Relaxed structures: amorphous Si50La40Zr10 oxynitride with 20% N

A learned potential made each cell by melting and quenching, and DFT then relaxed it at 0 K.

A cell of the glass, with its volume free (La15N13O49Si19Zr4), relaxed in r2SCAN+rVV10:
100
Lattice="11.2851 0 0 0 11.2851 0 0 0 11.2851" pbc="T T T"
O 7.529 7.109 0.066
La 0.008 2.509 0.169
O 9.202 3.848 0.191
O 6.243 0.026 0.3
O 9.068 10.246 0.378
La 3.032 5.337 0.545
Zr 7.999 0.944 0.6
O 4.328 8.945 0.732
La 4.62 1.754 0.942
La 9.857 6.094 0.919
Si 10.63 10.042 0.96
La 6.627 9.022 1.111
O 10.829 8.409 1.178
O 2.814 0.003 1.307
O 7.057 2.489 1.457
O 2.222 3.272 1.714
N 9.602 1.415 1.88
O 4.803 5.709 1.951
La 2.26 9.202 2.11
Zr 8.78 3.416 2.274
N 10.953 3.974 2.258
N 10.995 10.395 2.594
O 8.338 5.332 2.664
O 2.716 6.956 2.74
O 8.112 8.596 2.804
Si 1.025 3.201 2.86
Si 10.552 0.683 3.057
O 0.683 1.563 3.137
Si 4.356 6.73 3.084
O 5.133 8.152 3.189
O 6.814 11.238 3.158
O 4.746 1.764 3.324
O 10.574 6.751 3.269
Zr 10.02 8.654 3.308
Si 5.98 0.985 4.065
O 1.606 3.617 4.341
O 2.49 10.13 4.294
O 8.996 3.306 4.423
La 1.156 6.023 4.425
O 9.706 0.431 4.458
O 4.323 6.096 4.629
La 6.572 9.278 4.754
La 8.755 5.775 4.864
La 3.019 1.26 4.966
O 6.774 2.077 5.078
N 0.29 8.587 5.13
O 5.186 0.076 5.198
O 8.948 8.498 5.153
Si 1.85 9.237 5.48
Si 8.121 2.821 5.712
O 10.792 5.229 5.725
O 2.732 7.85 5.709
O 0.807 0.959 5.787
Si 9.137 0.252 5.974
Si 4.124 6.942 6.017
Si 10.215 8.759 6.144
O 7.715 10.813 6.103
La 0.033 3.139 6.372
O 7.854 4.16 6.584
N 5.4 7.822 6.572
N 9.007 1.766 6.755
N 10.23 10.393 6.773
Si 0.512 11.113 6.888
O 2.318 3.421 6.954
O 3.278 5.925 7.029
N 1.801 10.024 7.003
O 9.872 7.575 7.198
O 3.858 1.14 7.3
La 6.127 0.784 7.46
Si 3.182 4.464 7.781
O 4.677 4.064 8.206
Si 5.608 8.398 8.19
O 5.901 10.008 8.187
O 0.5 0.617 8.329
O 0.32 6.171 8.496
La 1.999 7.969 8.499
Zr 2.612 0.47 8.659
Si 10.216 7.099 8.719
O 7 7.717 8.801
O 11.165 3.589 8.899
La 8.642 3.567 9.119
O 2.364 4.847 9.177
N 4.329 7.994 9.232
O 6.451 2.562 9.335
Si 0.728 4.866 9.405
O 10.847 8.45 9.368
La 9.937 10.683 9.383
N 9.116 6.112 9.46
Si 5.558 3.901 9.572
O 6.654 5.145 9.643
Si 7.517 6.576 9.83
N 2.771 10.128 10.031
O 9.046 1.38 10.165
N 2.368 1.498 10.38
Si 3.639 8.712 10.586
O 4.626 3.823 10.878
O 2.403 7.631 10.942
O 0.591 5.059 10.989
Si 2.026 0.006 11.151
N 0.34 10.957 11.225

A cell of the glass, with its volume free (La16N12O50Si19Zr3), relaxed in r2SCAN+rVV10:
100
Lattice="11.181 0 0 0 11.181 0 0 0 11.181" pbc="T T T"
O 10.356 7.494 0.338
Si 8.693 7.737 0.273
O 2.851 8.14 0.341
La 6.454 4.888 0.48
La 10.403 10.329 0.487
Zr 9.668 2.507 0.591
N 1.488 5.568 0.897
O 8.386 9.151 0.994
O 3.884 10.008 0.97
La 4.294 1.198 1.094
O 8.324 3.793 1.209
O 8.105 6.572 1.28
O 6.859 1.115 1.544
O 5.442 8.134 1.505
Si 3.821 8.394 1.808
O 9.983 0.959 2.023
O 4.957 3.207 2.001
La 10.214 5.475 2.136
O 0.93 9.782 2.349
Si 2.202 5.83 2.423
O 3.412 6.881 2.354
O 10.555 3.281 2.712
O 5.764 5.519 2.703
O 2.777 0.709 2.805
Si 7.198 0.851 3.136
Si 4.768 4.343 3.142
O 3.094 4.561 3.125
Si 2.148 10.417 3.235
Si 9.964 1.931 3.331
La 6.949 7.527 3.293
N 3.424 9.218 3.336
N 0.982 6.156 3.521
O 8.032 10.644 3.568
O 8.316 2.017 3.68
N 5.818 0.896 4.126
O 9.419 6.707 4.241
La 0.41 8.156 4.5
O 10.786 1.42 4.604
La 3.529 1.813 4.742
O 4.913 3.807 4.689
O 5.091 7.521 4.805
N 1.617 10.613 4.846
Si 3.823 8.54 4.869
O 7.234 5.541 4.99
O 10.097 10.17 5.236
Si 8.446 10.34 5.17
Si 0.197 0.116 5.406
Si 8.806 5.749 5.427
La 2.343 5.242 5.524
O 7.671 8.943 5.525
O 2.552 7.797 5.573
La 7.23 3.021 5.723
O 9.345 4.248 5.687
O 4.288 9.734 5.951
Zr 5.877 11.103 5.95
N 7.9 0.302 6.317
O 2.149 2.871 6.419
O 4.881 1.388 6.713
O 0.556 6.014 6.758
La 5.942 6.406 6.803
O 8.705 6.436 6.925
N 0.507 0.508 6.999
O 0.355 8.618 7.029
N 3.795 5.563 7.33
Si 1.214 1.987 7.479
La 2.375 9.988 7.579
O 6.097 4.058 7.736
Si 0.843 7.239 7.777
O 8.216 2.826 7.995
O 11.125 2.866 7.985
La 9.13 8.545 7.972
La 10.036 4.792 8.341
La 9.561 0.952 8.376
La 3.907 3.513 8.606
O 5.028 7.636 8.625
N 2.263 1.552 8.748
Si 3.732 6.567 8.728
N 2.247 7.481 8.701
Si 7.102 3.543 8.958
O 10.851 7.097 8.957
O 9.659 10.073 9.377
O 1.322 5.087 9.519
O 7.869 4.82 9.6
O 3.615 9.898 9.566
O 4.137 5.551 9.976
O 7.949 7.737 9.998
N 6.186 2.738 10.198
Si 1.59 1.507 10.274
O 0.003 1.335 10.505
La 5.753 9.022 10.511
O 1.126 9.396 10.461
O 5.968 0.112 10.602
N 8.587 1.296 10.585
Zr 1.13 7.222 10.6
Si 6.978 1.34 10.928
Si 1.206 4.353 10.943
Si 2.687 9.831 10.909
O 10.766 4.069 11.035
O 2.087 2.939 11.053
O 2.295 0.336 11.173

A cell of the glass, with its volume free (La14N12O49Si19Zr4), relaxed in r2SCAN+rVV10:
98
Lattice="11.0827 0 0 0 11.0827 0 0 0 11.0827" pbc="T T T"
Si 5.393 8.334 0.036
O 3.71 3.907 0.088
O 0.863 5.453 0.211
O 4.011 9.107 0.439
O 6.63 9.321 0.373
O 8.616 0.664 0.659
Si 8.012 4.101 0.719
O 6.935 5.368 0.695
N 0.805 2.207 0.75
La 2.198 7.402 0.912
O 9.446 4.902 0.982
O 5.047 6.931 0.995
O 10.568 7.146 1.187
O 4.885 1.879 1.4
Si 4.071 3.271 1.533
N 7.626 2.944 1.831
Si 5.907 5.819 1.864
O 9.582 9.46 1.99
La 0.179 0.176 2.085
Si 8.262 1.404 2.068
La 4.882 10.549 2.289
La 0.63 3.981 2.383
N 4.972 4.522 2.385
Si 10.447 8.137 2.47
O 7.012 0.5 2.705
O 2.936 3.105 2.716
O 0.921 8.68 2.711
O 2.054 5.942 2.912
O 6.729 6.433 3.101
N 9.468 1.354 3.26
N 5.987 9.05 3.568
O 9.698 7.578 3.786
La 6.096 2.591 3.866
Zr 3.588 5.014 3.917
O 1.432 0.476 3.985
La 8.07 9.803 4.105
Si 5.916 7.486 4.156
N 4.363 0.717 4.29
O 10.295 3.788 4.267
Si 9.344 2.494 4.543
N 4.38 6.844 4.553
O 1.752 3.781 4.803
O 7.961 3.317 4.918
Zr 2.901 1.948 5.12
La 2.083 7.634 5.105
La 8.974 5.755 5.174
N 4.395 3.659 5.378
O 7.033 7.382 5.404
Si 1.056 10.865 5.411
O 0.388 5.967 5.551
O 10.706 10.014 5.582
O 6.611 0.751 5.738
Si 5.024 0.247 5.794
O 2.144 9.744 5.824
O 9.62 1.573 5.885
Si 1.244 4.707 6.062
N 1.361 1.048 6.459
O 2.719 5.38 6.505
O 4.924 9.909 6.566
O 8.279 9.965 6.557
N 4.029 1.21 6.811
Si 4.164 4.502 6.838
Si 9.825 9.891 6.988
La 5.626 7.906 7.229
O 0.702 3.81 7.296
Zr 7.865 1.061 7.358
O 5.264 5.597 7.372
O 9.251 6.282 7.388
Zr 10.958 1.92 7.519
O 3.072 7.996 7.599
O 8.939 2.953 7.819
O 10.033 0.096 7.947
O 10.248 8.643 7.93
Si 4.608 2.026 8.161
O 6.267 2.142 8.163
La 2.76 10.593 8.16
N 3.911 3.577 8.264
O 0.799 6.616 8.28
Si 10.284 7.029 8.336
Si 2.215 7.342 8.813
O 7.643 0.041 9.086
O 1.346 1.456 9.143
O 4.322 1.009 9.426
Si 9.173 3.459 9.357
O 3.02 6.165 9.631
O 5.604 7.642 9.649
O 10.182 2.152 9.679
La 1.812 3.985 9.668
O 10.211 4.698 9.668
La 5.296 5.184 9.731
O 1.803 8.501 9.858
O 9.848 7.097 9.95
N 7.753 3.551 10.216
Si 0.345 1.363 10.474
La 6.471 1.384 10.584
La 8.974 9.744 10.575
O 11.068 10.88 10.765
Si 10.356 5.879 11.038

A cell of the glass, with its volume free (La15N13O49Si19Zr4), relaxed in r2SCAN+rVV10:
100
Lattice="11.2441 0 0 0 11.2441 0 0 0 11.2441" pbc="T T T"
La 7.883 2.561 0.015
La 0.276 3.644 0.249
Si 5.686 7.704 0.473
Si 6.103 10.489 0.501
La 10.698 0.002 0.616
O 4.757 0.255 0.633
O 5.387 3.471 0.783
O 7.455 11.211 1.071
O 10.015 2.032 1.23
N 5.774 6.101 1.19
O 0.555 5.802 1.347
N 9.243 7.223 1.349
La 2.839 9.052 1.294
N 5.944 9.078 1.405
O 3.178 2.246 1.729
O 8.263 3.969 1.882
Si 10.832 7.001 1.97
Si 4.562 3.008 2.1
O 0.625 8.282 2.081
Zr 8.198 9.407 2.209
O 1.297 0.42 2.402
O 0.927 3.125 2.724
O 4.061 4.465 2.735
Si 5.01 5.875 2.701
N 9.761 10.484 2.684
Si 1.941 1.855 2.753
Zr 8.284 5.57 2.97
N 3.838 7.032 2.976
O 5.477 2.224 3.153
La 1.784 5.416 3.362
O 10.467 6.277 3.432
O 7.836 7.708 3.549
La 9.574 2.194 3.577
O 3.159 9.506 3.654
O 6.932 10.09 3.722
O 6.198 5.537 3.772
La 4.976 0.018 3.951
O 2.713 1.779 4.202
La 0.253 10.209 4.195
Si 3.654 8.066 4.277
N 8.691 4.37 4.579
Zr 6.974 8.597 5.023
O 7.651 1.377 5.07
O 10.707 0.887 5.236
La 6.458 3.572 5.211
O 2.482 7.281 5.155
O 4.951 8.351 5.236
O 1.22 4.484 5.359
O 0.087 8.224 5.511
Si 3.123 1.557 5.779
O 8.485 10.011 5.819
O 3.432 0.002 5.888
La 10.114 5.705 5.88
Si 7.527 0.16 6.122
O 4.457 2.422 6.084
O 6.048 10.731 6.069
O 8.467 7.529 6.31
Si 1.459 7.904 6.314
O 1.944 2.16 6.731
Si 1.245 3.639 6.722
Si 8.713 8.934 7.141
O 10.983 3.44 7.201
O 6.007 4.472 7.257
O 0.866 6.625 7.269
N 2.151 9.004 7.324
O 7.984 0.593 7.614
La 10.449 1.147 7.552
La 4.392 9.737 7.676
O 2.206 4.469 7.838
O 9.034 5.183 7.933
O 7.244 8.979 7.91
N 9.8 9.597 8.181
O 4.757 7.41 8.342
La 4.457 3.283 8.416
La 6.896 6.24 8.435
Si 1.419 5.749 8.561
O 0.87 0.066 8.696
La 0.633 8.933 9.021
N 3.528 0.564 9.283
Si 9.829 5.188 9.345
O 2.365 6.804 9.34
Zr 8.132 10.485 9.364
N 0.228 5.288 9.55
Si 3.978 6.831 9.662
O 9.246 6.713 9.844
Si 1.95 0.443 9.872
O 5.744 1.989 9.865
O 9.246 0.741 9.978
N 4.487 5.24 9.987
N 6.071 10.555 10.002
Si 4.936 0.618 10.187
O 9.513 3.894 10.278
O 7.002 4.65 10.356
O 1.285 1.686 10.691
O 7.045 7.537 10.722
O 1.7 10.304 10.841
N 4.188 7.897 10.952
O 8.964 9.245 10.974
Si 8.68 7.611 11.062
Si 5.637 4.892 11.179

A cell of the glass, with its volume free (La16N12O52Si19Zr4), relaxed in r2SCAN+rVV10:
103
Lattice="11.546 0 0 0 11.546 0 0 0 11.546" pbc="T T T"
O 2.664 5.787 0.182
O 4.004 2.265 0.301
Si 5.848 9.617 0.301
La 1.236 8.107 0.394
O 5.558 11.191 0.602
La 11.031 0.137 0.726
La 9.643 5.338 1.057
O 7.285 4.565 1.259
La 7.468 1.117 1.38
O 0.473 4.691 1.443
O 4.389 6.926 1.44
O 2.654 9.847 1.468
O 9.761 2.713 1.665
Si 3.335 5.709 1.677
N 6.252 8.732 1.7
O 11.274 9.236 1.735
Si 4.008 2.646 1.857
O 4.138 4.291 1.962
O 8.711 7.195 2.115
O 9.2 11.424 2.248
O 2.6 2.128 2.5
Si 5.061 7.847 2.628
O 5.247 2.093 2.737
Si 7.395 7.864 2.673
O 0.473 0.401 2.811
Si 0.809 5.425 2.844
N 2.395 6.057 3.007
N 11.384 6.798 3.024
Si 2.859 9.772 3.072
Si 9.351 3 3.215
Si 11.442 8.481 3.164
Si 1.817 0.995 3.396
O 7.843 2.438 3.397
O 9.133 4.636 3.444
La 6.464 4.353 3.473
N 6.21 6.868 3.472
O 1.503 8.885 3.643
N 4.075 8.742 3.658
Zr 9.096 10.377 3.874
N 2.838 11.271 3.897
O 0.607 4.306 4.017
O 7.846 8.774 3.982
O 7.201 11.492 4.187
O 10.383 2.453 4.38
N 10.608 9.036 4.52
La 5.004 0.493 4.581
O 1.39 1.789 4.815
La 9.614 6.55 4.774
Si 0.256 3.022 4.915
Zr 2.281 7.234 4.869
O 4.055 6.716 5.677
La 6.051 8.157 5.72
La 0.595 10.621 5.663
Si 7.688 0.134 5.808
N 9.271 11.156 5.794
O 6.649 4.134 5.861
O 0.766 6.441 5.938
O 4.727 2.15 6.154
O 7.246 1.597 6.35
O 2.287 8.878 6.251
O 6.531 10.643 6.433
O 0.444 3.411 6.461
O 9.732 5.004 6.569
O 8.048 7.354 6.568
Si 6.161 2.803 6.656
O 3.413 4.569 6.86
Si 4.018 6.011 7.193
Zr 11.513 5.275 7.433
La 9.379 9.321 7.433
O 4.635 9.084 7.458
La 2.569 2.749 7.624
Si 3.087 8.602 7.675
O 5.537 6.172 7.817
N 0.044 10.289 7.818
La 7.831 5.327 7.941
O 6.213 3.169 8.235
N 3.052 6.994 8.211
O 10.241 6.611 8.553
La 5.689 10.717 8.732
O 2.524 9.668 8.811
O 8.046 10.701 8.771
O 0.73 4.196 8.912
Si 0.878 9.722 9.133
N 4.258 0.977 9.241
O 3.392 3.776 9.54
O 0.583 8.113 9.524
Si 10.562 7.561 9.842
Zr 5.026 2.705 9.942
N 9.567 8.882 9.903
La 4.431 6.682 10.189
Si 8.527 10.139 10.251
O 8.398 4.827 10.417
O 5.759 4.877 10.588
O 0.926 10.291 10.687
O 7.079 9.516 10.766
O 4.629 9.033 10.895
La 1.467 3.694 11.013
O 6.853 2.618 11.086
La 3.07 0.006 11.162
Si 7.117 4.243 11.23
O 10.906 6.767 11.211
O 8.921 11.395 11.181
O 1.254 1.456 11.28

A cell of the glass, with its volume free (La15N13O49Si19Zr4), relaxed in r2SCAN+rVV10:
100
Lattice="11.3967 0 0 0 11.3967 0 0 0 11.3967" pbc="T T T"
Zr 2.262 0.881 0.058
La 8.666 5.918 0.076
La 10.389 2.527 0.249
La 0.618 9.443 0.175
Si 3.793 9.259 0.373
O 4.19 1.143 0.825
N 5.25 9.966 0.834
O 6.927 0.56 0.869
O 1.111 2.321 1.12
O 3.512 5.784 1.248
Si 5.391 0.154 1.334
O 6.581 6.019 1.309
O 8.736 9.621 1.266
O 8.61 3.727 1.371
O 2.838 8.614 1.553
O 1.387 11.166 1.613
O 11.063 8.275 1.908
N 5.795 3.341 2.014
O 10.057 1.198 2.166
La 1.601 6.946 2.338
Si 9.503 8.609 2.294
N 8.853 7.053 2.404
Si 7.453 3.716 2.484
Si 7.307 6.494 2.667
La 8.287 0.101 2.905
O 5.499 0.591 2.98
La 0.714 1.283 3.139
La 4.697 5.232 3.161
Si 5.715 2.194 3.289
O 6.159 7.465 3.392
O 7.395 2.352 3.562
N 7.498 5.036 3.595
N 9.433 9.439 3.758
O 2.421 5.282 3.9
O 0.654 7.715 4.508
N 4.93 2.918 4.584
La 10.071 6.375 4.561
N 0.115 3.958 4.659
Si 6.142 7.548 5.05
O 2.922 1.071 5.118
Si 1.588 4.644 5.134
Si 8.695 9.168 5.202
O 0.537 11.293 5.256
O 7.781 7.759 5.377
O 9.246 2.509 5.476
O 5.586 6.096 5.459
Si 3.75 2.404 5.627
O 5.461 8.882 5.605
O 7.875 10.475 5.669
La 7.051 4.162 5.826
Zr 0.522 9.142 5.828
O 2.595 3.545 5.883
Si 10.408 3.558 5.915
Si 1.905 0.205 6.13
O 9.89 8.693 6.213
O 1.344 5.711 6.343
O 2.393 10.055 6.327
N 9.628 5.11 6.466
O 6.475 0.818 6.962
Zr 6.237 10.049 7.097
O 4.284 2.268 7.194
La 8.856 1.086 7.319
O 1.78 1.01 7.49
N 10.937 3.171 7.543
N 0.726 8.177 7.624
Si 1.407 6.614 7.727
O 7.645 3.133 7.906
Si 5.246 1.168 7.996
Si 10.397 4.738 7.991
O 6.77 5.576 8.004
O 10.594 10.907 8.009
O 4.612 11.042 7.987
O 2.931 6.791 8.211
La 1.88 3.101 8.324
O 5.401 8.469 8.319
O 7.755 9.997 8.399
La 3.039 9.188 8.498
La 9.705 8.455 8.565
N 0.353 5.593 8.738
Si 7.608 4.424 8.839
O 9.181 4.907 9.129
Zr 5.737 6.835 9.332
O 5.637 1.672 9.441
Si 10.519 0.001 9.554
O 9.398 1.169 9.737
O 7.401 7.562 10.135
O 2.815 2.479 10.247
O 4.275 5.442 10.164
O 0.448 0.521 10.348
O 6.975 4.457 10.309
O 10.012 10.032 10.317
Si 0.26 6.092 10.432
O 10.515 7.297 10.479
N 2.788 10.193 10.727
La 7.369 10.073 10.826
O 4.217 7.822 10.861
La 5.006 3.211 11.034
N 1.684 6.761 11.012
Si 3.327 6.387 11.129
O 10.98 4.882 11.312
